Relaxed structures from a DFT study of one F atom on free-standing monolayer h-BN with a divacancy

They can include metastable forms, forms that only their symmetry keeps from distorting, and reference structures, such as a clean host or a free molecule. Many lattices were held, and may come from another functional. Learned potentials proposed many of the starting structures, and made any amorphous part.

A sheet (35 B, 1 F and 35 N atoms, net moment 1 μB), relaxed in r2SCAN+rVV10:
71
Lattice="14.9898 0 0 -7.4949 12.9816 0 0 0 14" pbc="T T F"
B 1.985 0.391 6.983
B 4.407 0.361 6.997
B 6.885 0.36 7.02
B 9.373 0.363 7.034
B 11.881 0.376 7.031
N -0.663 1.823 7.033
N 1.862 1.768 7
N 4.371 1.794 7.005
N 6.866 1.802 7.024
N 9.355 1.807 7.035
N 11.838 1.818 7.036
B 0.556 2.479 7.02
B 3.12 2.518 7.007
B 5.624 2.525 7.017
B 8.118 2.525 7.03
B 10.61 2.527 7.036
B 13.108 2.502 7.035
N 0.618 3.947 7.024
N -1.884 3.97 7.035
N 3.118 3.952 7.018
N 5.617 3.965 7.022
N 8.112 3.97 7.029
N 10.607 3.974 7.034
B -0.632 4.672 7.03
B 1.858 4.672 7.023
B 4.367 4.684 7.021
B 6.868 4.688 7.024
B 9.366 4.686 7.029
B 11.866 4.681 7.032
N -3.121 6.128 7.026
N -0.621 6.123 7.029
N 1.875 6.12 7.027
N 4.373 6.128 7.023
N 6.869 6.133 7.02
N 9.366 6.133 7.021
B -1.867 6.839 7.024
B 0.626 6.843 7.028
B 8.119 6.846 7.014
B 10.624 6.837 7.017
B 3.122 6.851 7.025
B 5.621 6.856 7.019
N -4.36 8.284 7.002
N -1.865 8.286 7.015
N 0.632 8.288 7.027
N 3.131 8.295 7.025
N 5.63 8.303 7.013
N 8.125 8.297 7.001
B -3.106 8.998 7.002
B -0.613 9.007 7.019
B 1.881 9.016 7.027
B 4.377 9.035 7.019
B 6.873 9.018 7.002
B 9.385 8.982 6.993
N -5.592 10.441 6.978
N -3.106 10.446 6.992
N -0.615 10.451 7.017
N 1.88 10.456 7.03
N 4.384 10.47 7.019
N 6.893 10.483 6.993
B 8.147 11.065 6.979
B -4.336 11.156 6.981
B -1.852 11.171 7.004
B 0.637 11.177 7.026
B 3.132 11.191 7.028
B 5.625 11.258 7.011
F -6.748 12.549 6.964
N -4.345 12.601 6.981
N -1.861 12.614 7.005
N 0.626 12.619 7.029
N 3.114 12.626 7.034
N 5.583 12.642 7.02
